Relaxed structures from a DFT study of these cases:
- a 2-atom Ti cluster on bare TiN(111), ending in Ti
- a single Ti adatom on bare TiN(111), ending in Ti
- a 3-atom Ti cluster on bare TiN(111), ending in Ti
- a 4-atom Ti cluster on bare TiN(111), ending in Ti
- a 5-atom Ti cluster on bare TiN(111), ending in Ti
- a 6-atom Ti cluster on bare TiN(111), ending in Ti

They can include metastable forms and reference structures, such as a clean host or a free molecule. Learned potentials proposed many of the starting structures, and made any amorphous part.

A slab (N36O12Ti49, net moment 2.8 μB), relaxed in PBEsol with the first 48 atoms held:
97
Lattice="10.3475 0 0 -5.1737 8.9612 0 0 0 26.7" pbc="T T F"
O 1.725 0 2
O 6.898 0 2
O -0.862 1.494 2
O 4.311 1.494 2
O 1.725 2.987 2
O 6.898 2.987 2
O -0.862 4.481 2
O 4.311 4.481 2
O -3.449 5.974 2
O 1.725 5.974 2
O -0.862 7.468 2
O 4.311 7.468 2
Ti 3.449 0 2.95
Ti 8.623 0 2.95
Ti 0.862 1.494 2.95
Ti 6.036 1.494 2.95
Ti -1.725 2.987 2.95
Ti 3.449 2.987 2.95
Ti 0.862 4.481 2.95
Ti 6.036 4.481 2.95
Ti -1.725 5.974 2.95
Ti 3.449 5.974 2.95
Ti -4.312 7.468 2.95
Ti 0.862 7.468 2.95
N 0 0 4.17
N 5.174 0 4.17
N 2.587 1.494 4.17
N 7.761 1.494 4.17
N 0 2.987 4.17
N 5.174 2.987 4.17
N -2.587 4.481 4.17
N 2.587 4.481 4.17
N 0 5.974 4.17
N 5.174 5.974 4.17
N -2.587 7.468 4.17
N 2.587 7.468 4.17
Ti 1.725 0 5.389
Ti 6.898 0 5.389
Ti -0.862 1.494 5.389
Ti 4.311 1.494 5.389
Ti 1.725 2.987 5.389
Ti 6.898 2.987 5.389
Ti -0.862 4.481 5.389
Ti 4.311 4.481 5.389
Ti -3.449 5.974 5.389
Ti 1.725 5.974 5.389
Ti -0.862 7.468 5.389
Ti 4.311 7.468 5.389
N 3.454 0.008 6.615
N 0.867 1.485 6.615
N 6.038 1.497 6.612
N -1.719 2.977 6.603
N 3.439 2.987 6.615
N 0.858 4.481 6.613
N 6.024 4.481 6.603
N -1.718 5.985 6.603
N 3.44 5.974 6.615
N -4.309 7.464 6.612
N 0.867 7.476 6.615
N 3.454 8.952 6.615
Ti 7.77 1.479 7.836
Ti 0.006 2.972 7.837
Ti 5.156 2.988 7.836
Ti -2.586 4.481 7.779
Ti 0.005 5.989 7.838
Ti 5.157 5.972 7.837
Ti -2.577 7.48 7.838
Ti 5.181 0.012 7.851
Ti 2.586 1.494 7.856
Ti 2.571 4.48 7.851
Ti 2.587 7.467 7.856
Ti -5.167 8.948 7.851
N 6.899 2.988 9.005
N -0.865 4.482 9.012
N -3.447 5.973 9.011
N 6.899 0.007 9.085
N -0.852 1.476 9.065
N 4.316 1.498 9.085
N 1.718 2.989 9.085
N 4.29 4.481 9.064
N 1.718 5.972 9.085
N -0.853 7.483 9.066
N 4.316 7.463 9.085
N -3.448 8.954 9.085
Ti 8.598 3.024 10.113
Ti 6.079 4.478 10.11
Ti -1.748 5.934 10.121
Ti 8.631 0.006 10.158
Ti 0.854 1.488 10.158
Ti 6.062 1.539 10.171
Ti 3.45 2.997 10.158
Ti 0.814 4.481 10.171
Ti 3.448 5.965 10.158
Ti -4.287 7.425 10.171
Ti 0.854 7.473 10.157
Ti -1.716 8.957 10.157
Ti 7.722 4.431 12.173

A slab (N36O12Ti49, net moment 2.8 μB), relaxed in PBEsol with the first 48 atoms held:
97
Lattice="10.3475 0 0 -5.1737 8.9612 0 0 0 26.7" pbc="T T F"
O 1.725 0 2
O 6.898 0 2
O -0.862 1.494 2
O 4.311 1.494 2
O 1.725 2.987 2
O 6.898 2.987 2
O -0.862 4.481 2
O 4.311 4.481 2
O -3.449 5.974 2
O 1.725 5.974 2
O -0.862 7.468 2
O 4.311 7.468 2
Ti 3.449 0 2.95
Ti 8.623 0 2.95
Ti 0.862 1.494 2.95
Ti 6.036 1.494 2.95
Ti -1.725 2.987 2.95
Ti 3.449 2.987 2.95
Ti 0.862 4.481 2.95
Ti 6.036 4.481 2.95
Ti -1.725 5.974 2.95
Ti 3.449 5.974 2.95
Ti -4.312 7.468 2.95
Ti 0.862 7.468 2.95
N 0 0 4.17
N 5.174 0 4.17
N 2.587 1.494 4.17
N 7.761 1.494 4.17
N 0 2.987 4.17
N 5.174 2.987 4.17
N -2.587 4.481 4.17
N 2.587 4.481 4.17
N 0 5.974 4.17
N 5.174 5.974 4.17
N -2.587 7.468 4.17
N 2.587 7.468 4.17
Ti 1.725 0 5.389
Ti 6.898 0 5.389
Ti -0.862 1.494 5.389
Ti 4.311 1.494 5.389
Ti 1.725 2.987 5.389
Ti 6.898 2.987 5.389
Ti -0.862 4.481 5.389
Ti 4.311 4.481 5.389
Ti -3.449 5.974 5.389
Ti 1.725 5.974 5.389
Ti -0.862 7.468 5.389
Ti 4.311 7.468 5.389
N 3.445 0 6.612
N 8.611 0 6.603
N 0.868 1.504 6.603
N 6.027 1.494 6.615
N -1.722 2.983 6.612
N 3.454 2.995 6.615
N 0.867 4.489 6.615
N 6.041 4.473 6.615
N -1.72 5.966 6.615
N 3.451 5.978 6.613
N -4.306 7.458 6.603
N 0.853 7.468 6.615
Ti 0 0 7.779
Ti 2.593 1.509 7.837
Ti 7.744 1.491 7.838
Ti 0.01 3 7.837
Ti 5.183 5.961 7.837
Ti -2.58 7.453 7.837
Ti 2.57 7.47 7.837
Ti 5.159 0 7.851
Ti 5.174 2.987 7.856
Ti -2.579 4.468 7.851
Ti 2.595 4.494 7.85
Ti -0.001 5.975 7.856
N 1.723 0 9.009
N -0.862 1.492 9.01
N 4.312 7.469 9.01
N 6.879 0 9.067
N 4.305 1.492 9.086
N 1.735 3.005 9.065
N 6.904 2.983 9.085
N -0.861 4.474 9.085
N 4.313 4.487 9.085
N -3.439 5.957 9.066
N 1.73 5.979 9.085
N -0.869 7.47 9.086
Ti 8.67 0 10.117
Ti 0.84 1.454 10.115
Ti -4.334 7.508 10.115
Ti 3.4 0 10.17
Ti 6.036 1.484 10.157
Ti -1.701 2.945 10.17
Ti 3.441 2.992 10.156
Ti 0.871 4.476 10.156
Ti 6.044 4.486 10.157
Ti -1.733 5.969 10.157
Ti 3.474 6.017 10.17
Ti 0.863 7.478 10.157
Ti 0.013 0 12.174

A slab (N36O12Ti49, net moment 4.7 μB), relaxed in r2SCAN+rVV10 with the first 48 atoms held:
97
Lattice="10.3475 0 0 -5.1737 8.9612 0 0 0 26.7" pbc="T T F"
O 1.725 0 2
O 6.898 0 2
O -0.862 1.494 2
O 4.311 1.494 2
O 1.725 2.987 2
O 6.898 2.987 2
O -0.862 4.481 2
O 4.311 4.481 2
O -3.449 5.974 2
O 1.725 5.974 2
O -0.862 7.468 2
O 4.311 7.468 2
Ti 3.449 0 2.95
Ti 8.623 0 2.95
Ti 0.862 1.494 2.95
Ti 6.036 1.494 2.95
Ti -1.725 2.987 2.95
Ti 3.449 2.987 2.95
Ti 0.862 4.481 2.95
Ti 6.036 4.481 2.95
Ti -1.725 5.974 2.95
Ti 3.449 5.974 2.95
Ti -4.312 7.468 2.95
Ti 0.862 7.468 2.95
N 0 0 4.17
N 5.174 0 4.17
N 2.587 1.494 4.17
N 7.761 1.494 4.17
N 0 2.987 4.17
N 5.174 2.987 4.17
N -2.587 4.481 4.17
N 2.587 4.481 4.17
N 0 5.974 4.17
N 5.174 5.974 4.17
N -2.587 7.468 4.17
N 2.587 7.468 4.17
Ti 1.725 0 5.389
Ti 6.898 0 5.389
Ti -0.862 1.494 5.389
Ti 4.311 1.494 5.389
Ti 1.725 2.987 5.389
Ti 6.898 2.987 5.389
Ti -0.862 4.481 5.389
Ti 4.311 4.481 5.389
Ti -3.449 5.974 5.389
Ti 1.725 5.974 5.389
Ti -0.862 7.468 5.389
Ti 4.311 7.468 5.389
N 3.445 0 6.628
N 8.613 0 6.619
N 0.867 1.502 6.619
N 6.028 1.494 6.632
N -1.722 2.984 6.628
N 3.453 2.994 6.632
N 0.866 4.488 6.632
N 6.04 4.474 6.632
N -1.72 5.967 6.632
N 3.451 5.978 6.628
N -4.307 7.46 6.619
N 0.854 7.468 6.632
Ti 0 0 7.807
Ti 5.161 0 7.875
Ti 2.592 1.507 7.866
Ti 7.747 1.492 7.866
Ti 0.008 2.998 7.866
Ti 5.174 2.987 7.887
Ti -2.581 4.47 7.875
Ti 2.593 4.491 7.875
Ti 0 5.974 7.887
Ti 5.182 5.963 7.866
Ti -2.582 7.455 7.865
Ti 2.573 7.47 7.866
N 1.721 0 9.038
N -0.861 1.491 9.039
N 4.313 7.471 9.039
N 6.881 0 9.08
N 4.309 1.491 9.105
N 1.733 3.002 9.08
N 6.902 2.987 9.105
N -0.864 4.477 9.105
N 4.31 4.484 9.105
N -3.441 5.96 9.079
N 1.728 5.975 9.105
N -0.865 7.471 9.105
Ti 3.402 0 10.231
Ti 8.661 0 10.174
Ti 0.843 1.46 10.174
Ti 6.044 1.481 10.222
Ti -1.701 2.946 10.231
Ti 3.434 2.987 10.222
Ti 0.869 4.468 10.222
Ti 6.043 4.494 10.222
Ti -1.74 5.975 10.222
Ti 3.473 6.015 10.232
Ti -4.33 7.501 10.174
Ti 0.87 7.481 10.222
Ti -5.166 8.96 12.26

A slab (N36O12Ti49, net moment 3.9 μB), relaxed in RPBE with the first 48 atoms held:
97
Lattice="10.3475 0 0 -5.1737 8.9612 0 0 0 26.7" pbc="T T F"
O 1.725 0 2
O 6.898 0 2
O -0.862 1.494 2
O 4.311 1.494 2
O 1.725 2.987 2
O 6.898 2.987 2
O -0.862 4.481 2
O 4.311 4.481 2
O -3.449 5.974 2
O 1.725 5.974 2
O -0.862 7.468 2
O 4.311 7.468 2
Ti 3.449 0 2.95
Ti 8.623 0 2.95
Ti 0.862 1.494 2.95
Ti 6.036 1.494 2.95
Ti -1.725 2.987 2.95
Ti 3.449 2.987 2.95
Ti 0.862 4.481 2.95
Ti 6.036 4.481 2.95
Ti -1.725 5.974 2.95
Ti 3.449 5.974 2.95
Ti -4.312 7.468 2.95
Ti 0.862 7.468 2.95
N 0 0 4.17
N 5.174 0 4.17
N 2.587 1.494 4.17
N 7.761 1.494 4.17
N 0 2.987 4.17
N 5.174 2.987 4.17
N -2.587 4.481 4.17
N 2.587 4.481 4.17
N 0 5.974 4.17
N 5.174 5.974 4.17
N -2.587 7.468 4.17
N 2.587 7.468 4.17
Ti 1.725 0 5.389
Ti 6.898 0 5.389
Ti -0.862 1.494 5.389
Ti 4.311 1.494 5.389
Ti 1.725 2.987 5.389
Ti 6.898 2.987 5.389
Ti -0.862 4.481 5.389
Ti 4.311 4.481 5.389
Ti -3.449 5.974 5.389
Ti 1.725 5.974 5.389
Ti -0.862 7.468 5.389
Ti 4.311 7.468 5.389
N 3.445 0 6.662
N 8.613 0 6.652
N 0.867 1.502 6.652
N 6.027 1.494 6.665
N -1.723 2.984 6.662
N 3.453 2.995 6.665
N 0.867 4.488 6.665
N 6.04 4.473 6.665
N -1.72 5.967 6.665
N 3.451 5.978 6.662
N -4.306 7.459 6.652
N 0.854 7.468 6.665
Ti 0 0 7.863
Ti 5.162 0 7.931
Ti 2.593 1.507 7.917
Ti 7.746 1.492 7.917
Ti 0.009 2.999 7.917
Ti 5.174 2.987 7.939
Ti -2.581 4.471 7.931
Ti 2.593 4.491 7.931
Ti 0 5.974 7.939
Ti 5.183 5.963 7.917
Ti -2.581 7.454 7.917
Ti 2.572 7.47 7.918
N 1.723 0 9.117
N -0.862 1.492 9.118
N 4.312 7.47 9.118
N 6.88 0 9.163
N 4.307 1.492 9.185
N 1.734 3.003 9.163
N 6.902 2.984 9.185
N -0.861 4.476 9.185
N 4.312 4.486 9.185
N -3.44 5.958 9.163
N 1.728 5.978 9.185
N -0.867 7.469 9.185
Ti 3.404 0 10.324
Ti 8.657 0 10.267
Ti 0.846 1.464 10.266
Ti 6.037 1.482 10.313
Ti -1.702 2.949 10.324
Ti 3.439 2.992 10.313
Ti 0.872 4.474 10.313
Ti 6.045 4.487 10.313
Ti -1.735 5.97 10.313
Ti 3.471 6.013 10.324
Ti -4.328 7.497 10.266
Ti 0.863 7.479 10.313
Ti 0.007 0 12.382

A slab (N36O12Ti50, net moment 0.2 μB), relaxed in PBEsol with the first 48 atoms held:
98
Lattice="10.3475 0 0 -5.1737 8.9612 0 0 0 26.7" pbc="T T F"
O 1.725 0 2
O 6.898 0 2
O -0.862 1.494 2
O 4.311 1.494 2
O 1.725 2.987 2
O 6.898 2.987 2
O -0.862 4.481 2
O 4.311 4.481 2
O -3.449 5.974 2
O 1.725 5.974 2
O -0.862 7.468 2
O 4.311 7.468 2
Ti 3.449 0 2.95
Ti 8.623 0 2.95
Ti 0.862 1.494 2.95
Ti 6.036 1.494 2.95
Ti -1.725 2.987 2.95
Ti 3.449 2.987 2.95
Ti 0.862 4.481 2.95
Ti 6.036 4.481 2.95
Ti -1.725 5.974 2.95
Ti 3.449 5.974 2.95
Ti -4.312 7.468 2.95
Ti 0.862 7.468 2.95
N 0 0 4.17
N 5.174 0 4.17
N 2.587 1.494 4.17
N 7.761 1.494 4.17
N 0 2.987 4.17
N 5.174 2.987 4.17
N -2.587 4.481 4.17
N 2.587 4.481 4.17
N 0 5.974 4.17
N 5.174 5.974 4.17
N -2.587 7.468 4.17
N 2.587 7.468 4.17
Ti 1.725 0 5.389
Ti 6.898 0 5.389
Ti -0.862 1.494 5.389
Ti 4.311 1.494 5.389
Ti 1.725 2.987 5.389
Ti 6.898 2.987 5.389
Ti -0.862 4.481 5.389
Ti 4.311 4.481 5.389
Ti -3.449 5.974 5.389
Ti 1.725 5.974 5.389
Ti -0.862 7.468 5.389
Ti 4.311 7.468 5.389
N 3.446 0 6.615
N 8.616 0.007 6.601
N 0.869 1.505 6.603
N 6.033 1.489 6.617
N -1.723 2.985 6.615
N 3.459 2.995 6.612
N 0.864 4.493 6.612
N 6.045 4.47 6.614
N -1.727 5.97 6.617
N 3.452 5.979 6.603
N -4.303 7.465 6.601
N 0.849 7.471 6.614
Ti 0.001 0.001 7.796
Ti 2.598 1.512 7.838
Ti 7.751 1.49 7.847
Ti 0.01 3.006 7.838
Ti 2.592 4.489 7.837
Ti 5.196 5.963 7.823
Ti -2.586 7.457 7.847
Ti 2.566 7.481 7.823
Ti 5.185 2.978 7.853
Ti 7.764 4.46 7.858
Ti -0.014 5.98 7.853
Ti -0.02 8.954 7.858
N 1.732 0.003 9.012
N -0.864 1.502 9.012
N 4.318 7.48 8.974
N 6.888 0.001 9.087
N 4.309 1.492 9.093
N 1.738 3.01 9.071
N 6.905 2.982 9.104
N -0.862 4.478 9.093
N 4.334 4.462 9.058
N -3.443 5.966 9.087
N 1.697 5.984 9.058
N -0.87 7.471 9.104
Ti 0.845 1.464 10.102
Ti 3.465 6.003 10.077
Ti 3.404 0.007 10.175
Ti 6.044 1.489 10.163
Ti -1.696 2.952 10.175
Ti 3.451 2.998 10.158
Ti 0.87 4.488 10.158
Ti 6.019 4.513 10.175
Ti -1.733 5.979 10.163
Ti 0.899 7.469 10.175
Ti 5.981 7.52 10.171
Ti 3.522 8.939 10.171
Ti 0.13 0.226 12.232
Ti 4.1 7.103 12.213

A slab (N36O12Ti50), relaxed in PBEsol with the first 48 atoms held:
98
Lattice="10.3475 0 0 -5.1737 8.9612 0 0 0 26.7" pbc="T T F"
O 1.725 0 2
O 6.898 0 2
O -0.862 1.494 2
O 4.311 1.494 2
O 1.725 2.987 2
O 6.898 2.987 2
O -0.862 4.481 2
O 4.311 4.481 2
O -3.449 5.974 2
O 1.725 5.974 2
O -0.862 7.468 2
O 4.311 7.468 2
Ti 3.449 0 2.95
Ti 8.623 0 2.95
Ti 0.862 1.494 2.95
Ti 6.036 1.494 2.95
Ti -1.725 2.987 2.95
Ti 3.449 2.987 2.95
Ti 0.862 4.481 2.95
Ti 6.036 4.481 2.95
Ti -1.725 5.974 2.95
Ti 3.449 5.974 2.95
Ti -4.312 7.468 2.95
Ti 0.862 7.468 2.95
N 0 0 4.17
N 5.174 0 4.17
N 2.587 1.494 4.17
N 7.761 1.494 4.17
N 0 2.987 4.17
N 5.174 2.987 4.17
N -2.587 4.481 4.17
N 2.587 4.481 4.17
N 0 5.974 4.17
N 5.174 5.974 4.17
N -2.587 7.468 4.17
N 2.587 7.468 4.17
Ti 1.725 0 5.389
Ti 6.898 0 5.389
Ti -0.862 1.494 5.389
Ti 4.311 1.494 5.389
Ti 1.725 2.987 5.389
Ti 6.898 2.987 5.389
Ti -0.862 4.481 5.389
Ti 4.311 4.481 5.389
Ti -3.449 5.974 5.389
Ti 1.725 5.974 5.389
Ti -0.862 7.468 5.389
Ti 4.311 7.468 5.389
N 3.459 0.002 6.593
N 8.611 0.003 6.619
N 0.854 1.492 6.609
N 6.041 1.504 6.612
N 3.457 3.001 6.606
N 8.62 2.986 6.618
N 0.869 4.47 6.614
N 6.042 4.496 6.615
N -1.717 5.964 6.606
N 3.446 5.981 6.618
N 0.868 7.461 6.612
N 6.027 7.474 6.61
Ti 5.2 0.001 7.82
Ti 10.321 0.001 7.845
Ti 2.586 1.501 7.792
Ti -0.008 2.974 7.849
Ti 5.191 3.018 7.84
Ti 0.018 5.946 7.839
Ti -2.587 7.463 7.792
Ti 7.752 1.497 7.864
Ti -2.582 4.477 7.853
Ti 2.591 4.487 7.852
Ti 5.165 5.991 7.85
Ti 2.578 7.467 7.864
N 1.721 0.004 9.006
N 4.329 1.509 8.98
N 1.719 2.98 9.049
N -3.454 5.987 9.049
N -0.844 7.458 8.98
N 6.89 0.004 9.104
N 9.482 1.494 9.094
N 6.894 2.994 9.1
N -0.853 4.467 9.085
N 4.32 4.5 9.086
N 1.721 5.973 9.101
N 4.309 7.474 9.095
Ti 3.464 0.005 10.088
Ti 3.443 2.933 10.128
Ti -1.727 6.04 10.128
Ti 8.626 0.005 10.161
Ti 0.932 1.475 10.167
Ti 5.972 1.504 10.173
Ti -1.717 2.988 10.16
Ti 0.867 4.46 10.171
Ti 6.041 4.513 10.172
Ti 3.455 5.985 10.161
Ti -4.24 7.499 10.168
Ti 0.798 7.47 10.174
Ti 3.045 1.363 12.216
Ti -2.115 7.605 12.216

A slab (N36O12Ti50, net moment 3.2 μB), relaxed in PBEsol with the first 48 atoms held:
98
Lattice="10.3475 0 0 -5.1737 8.9612 0 0 0 26.7" pbc="T T F"
O 1.725 0 2
O 6.898 0 2
O -0.862 1.494 2
O 4.311 1.494 2
O 1.725 2.987 2
O 6.898 2.987 2
O -0.862 4.481 2
O 4.311 4.481 2
O -3.449 5.974 2
O 1.725 5.974 2
O -0.862 7.468 2
O 4.311 7.468 2
Ti 3.449 0 2.95
Ti 8.623 0 2.95
Ti 0.862 1.494 2.95
Ti 6.036 1.494 2.95
Ti -1.725 2.987 2.95
Ti 3.449 2.987 2.95
Ti 0.862 4.481 2.95
Ti 6.036 4.481 2.95
Ti -1.725 5.974 2.95
Ti 3.449 5.974 2.95
Ti -4.312 7.468 2.95
Ti 0.862 7.468 2.95
N 0 0 4.17
N 5.174 0 4.17
N 2.587 1.494 4.17
N 7.761 1.494 4.17
N 0 2.987 4.17
N 5.174 2.987 4.17
N -2.587 4.481 4.17
N 2.587 4.481 4.17
N 0 5.974 4.17
N 5.174 5.974 4.17
N -2.587 7.468 4.17
N 2.587 7.468 4.17
Ti 1.725 0 5.389
Ti 6.898 0 5.389
Ti -0.862 1.494 5.389
Ti 4.311 1.494 5.389
Ti 1.725 2.987 5.389
Ti 6.898 2.987 5.389
Ti -0.862 4.481 5.389
Ti 4.311 4.481 5.389
Ti -3.449 5.974 5.389
Ti 1.725 5.974 5.389
Ti -0.862 7.468 5.389
Ti 4.311 7.468 5.389
N 3.456 0.013 6.614
N 0.87 1.494 6.617
N 6.044 1.493 6.617
N -1.718 2.974 6.614
N 3.452 2.989 6.615
N 0.853 4.475 6.612
N 6.036 4.472 6.601
N -1.728 5.974 6.601
N 3.438 5.974 6.603
N -4.311 7.477 6.601
N 0.853 7.473 6.612
N 3.452 8.959 6.615
Ti 0.009 0.007 7.847
Ti 5.182 2.979 7.847
Ti 2.565 4.481 7.837
Ti 7.761 4.458 7.823
Ti -0.008 5.974 7.835
Ti 5.172 5.974 7.795
Ti -2.587 7.491 7.823
Ti 2.565 7.468 7.837
Ti 5.175 0.013 7.856
Ti 2.603 1.505 7.858
Ti 7.777 1.482 7.858
Ti 0.001 2.974 7.856
N 4.307 4.476 9.01
N 6.889 5.974 8.974
N 4.308 7.473 9.011
N 1.732 0.008 9.08
N 6.903 0 9.089
N -0.859 1.486 9.099
N 4.315 1.501 9.099
N 1.729 2.987 9.089
N 6.906 2.978 9.079
N -0.855 4.454 9.056
N 1.703 5.974 9.065
N -0.855 7.495 9.056
Ti -1.746 5.975 10.078
Ti 3.488 5.974 10.098
Ti 0.869 1.483 10.164
Ti 6.043 1.504 10.165
Ti -1.739 3.014 10.17
Ti 3.472 3.027 10.171
Ti 0.859 4.488 10.158
Ti 6.025 4.552 10.164
Ti 6.026 7.395 10.167
Ti 0.859 7.46 10.157
Ti -1.739 8.933 10.171
Ti 3.472 8.921 10.171
Ti -3.052 5.967 12.212
Ti 4.926 5.97 12.232

A slab (N36O12Ti50, net moment 5.5 μB), relaxed in r2SCAN+rVV10 with the first 48 atoms held:
98
Lattice="10.3475 0 0 -5.1737 8.9612 0 0 0 26.7" pbc="T T F"
O 1.725 0 2
O 6.898 0 2
O -0.862 1.494 2
O 4.311 1.494 2
O 1.725 2.987 2
O 6.898 2.987 2
O -0.862 4.481 2
O 4.311 4.481 2
O -3.449 5.974 2
O 1.725 5.974 2
O -0.862 7.468 2
O 4.311 7.468 2
Ti 3.449 0 2.95
Ti 8.623 0 2.95
Ti 0.862 1.494 2.95
Ti 6.036 1.494 2.95
Ti -1.725 2.987 2.95
Ti 3.449 2.987 2.95
Ti 0.862 4.481 2.95
Ti 6.036 4.481 2.95
Ti -1.725 5.974 2.95
Ti 3.449 5.974 2.95
Ti -4.312 7.468 2.95
Ti 0.862 7.468 2.95
N 0 0 4.17
N 5.174 0 4.17
N 2.587 1.494 4.17
N 7.761 1.494 4.17
N 0 2.987 4.17
N 5.174 2.987 4.17
N -2.587 4.481 4.17
N 2.587 4.481 4.17
N 0 5.974 4.17
N 5.174 5.974 4.17
N -2.587 7.468 4.17
N 2.587 7.468 4.17
Ti 1.725 0 5.389
Ti 6.898 0 5.389
Ti -0.862 1.494 5.389
Ti 4.311 1.494 5.389
Ti 1.725 2.987 5.389
Ti 6.898 2.987 5.389
Ti -0.862 4.481 5.389
Ti 4.311 4.481 5.389
Ti -3.449 5.974 5.389
Ti 1.725 5.974 5.389
Ti -0.862 7.468 5.389
Ti 4.311 7.468 5.389
N 3.455 0.011 6.63
N 8.627 -0.001 6.632
N 0.87 1.492 6.634
N 6.043 1.496 6.634
N -1.719 2.976 6.631
N 3.455 2.989 6.631
N 0.857 4.473 6.626
N 6.034 4.473 6.617
N -1.73 5.974 6.615
N 3.439 5.974 6.618
N -4.313 7.476 6.617
N 0.856 7.475 6.626
Ti 7.754 4.456 7.849
Ti 0.003 5.973 7.844
Ti 5.176 5.974 7.823
Ti -2.593 7.492 7.847
Ti 0.006 0.003 7.882
Ti 5.176 0.015 7.886
Ti 2.606 1.504 7.881
Ti 7.778 1.483 7.883
Ti 0.003 2.973 7.884
Ti 5.182 2.986 7.883
Ti 2.568 4.476 7.862
Ti 2.565 7.472 7.862
N 4.315 4.472 9.042
N 6.88 5.975 9.011
N 4.314 7.476 9.039
N 1.729 0.002 9.098
N 6.899 0 9.111
N -0.859 1.489 9.123
N 4.313 1.499 9.118
N 1.729 2.986 9.108
N 6.902 2.985 9.103
N -0.851 4.456 9.064
N 1.704 5.974 9.069
N -0.855 7.493 9.064
Ti -1.741 5.973 10.106
Ti 3.483 5.976 10.127
Ti 0.879 1.476 10.229
Ti 6.04 1.51 10.227
Ti -1.738 3.024 10.229
Ti 3.469 3.021 10.233
Ti 0.86 4.499 10.221
Ti 0.853 7.446 10.225
Ti -1.742 8.926 10.232
Ti 3.467 8.922 10.232
Ti 6.029 4.559 10.27
Ti 6.029 7.394 10.264
Ti -2.673 6.024 12.292
Ti 4.793 5.975 12.302

A slab (N36O12Ti50, net moment 4.4 μB), relaxed in RPBE with the first 48 atoms held:
98
Lattice="10.3475 0 0 -5.1737 8.9612 0 0 0 26.7" pbc="T T F"
O 1.725 0 2
O 6.898 0 2
O -0.862 1.494 2
O 4.311 1.494 2
O 1.725 2.987 2
O 6.898 2.987 2
O -0.862 4.481 2
O 4.311 4.481 2
O -3.449 5.974 2
O 1.725 5.974 2
O -0.862 7.468 2
O 4.311 7.468 2
Ti 3.449 0 2.95
Ti 8.623 0 2.95
Ti 0.862 1.494 2.95
Ti 6.036 1.494 2.95
Ti -1.725 2.987 2.95
Ti 3.449 2.987 2.95
Ti 0.862 4.481 2.95
Ti 6.036 4.481 2.95
Ti -1.725 5.974 2.95
Ti 3.449 5.974 2.95
Ti -4.312 7.468 2.95
Ti 0.862 7.468 2.95
N 0 0 4.17
N 5.174 0 4.17
N 2.587 1.494 4.17
N 7.761 1.494 4.17
N 0 2.987 4.17
N 5.174 2.987 4.17
N -2.587 4.481 4.17
N 2.587 4.481 4.17
N 0 5.974 4.17
N 5.174 5.974 4.17
N -2.587 7.468 4.17
N 2.587 7.468 4.17
Ti 1.725 0 5.389
Ti 6.898 0 5.389
Ti -0.862 1.494 5.389
Ti 4.311 1.494 5.389
Ti 1.725 2.987 5.389
Ti 6.898 2.987 5.389
Ti -0.862 4.481 5.389
Ti 4.311 4.481 5.389
Ti -3.449 5.974 5.389
Ti 1.725 5.974 5.389
Ti -0.862 7.468 5.389
Ti 4.311 7.468 5.389
N 6.036 4.473 6.65
N -1.728 5.974 6.65
N -4.311 7.475 6.65
N 3.455 0.012 6.662
N 0.869 1.493 6.667
N 6.043 1.494 6.667
N -1.719 2.976 6.662
N 3.453 2.989 6.664
N 0.855 4.475 6.659
N 3.44 5.974 6.652
N 0.855 7.473 6.659
N 3.453 8.96 6.663
Ti 0.008 0.006 7.929
Ti 5.174 0.011 7.938
Ti 2.603 1.505 7.938
Ti 7.777 1.482 7.938
Ti 0 2.977 7.938
Ti 5.181 2.982 7.929
Ti 2.567 4.48 7.914
Ti 7.761 4.458 7.905
Ti -0.006 5.974 7.911
Ti 5.174 5.974 7.881
Ti -2.587 7.49 7.905
Ti 2.567 7.469 7.914
N 4.308 4.476 9.119
N 6.891 5.974 9.087
N 4.308 7.473 9.119
N 1.732 0.008 9.179
N 6.901 0.001 9.188
N -0.859 1.487 9.199
N 4.314 1.5 9.199
N 1.728 2.987 9.188
N 6.906 2.98 9.179
N -0.854 4.454 9.156
N 1.702 5.974 9.155
N -0.854 7.494 9.155
Ti -1.738 5.974 10.222
Ti 3.477 5.974 10.242
Ti 0.869 1.48 10.318
Ti 6.042 1.507 10.319
Ti -1.738 3.011 10.324
Ti 3.47 3.026 10.327
Ti 0.862 4.492 10.311
Ti 6.027 4.549 10.331
Ti 6.027 7.4 10.331
Ti 0.862 7.457 10.311
Ti -1.738 8.938 10.324
Ti 3.47 8.923 10.327
Ti -3.024 5.976 12.432
Ti 4.893 5.974 12.447
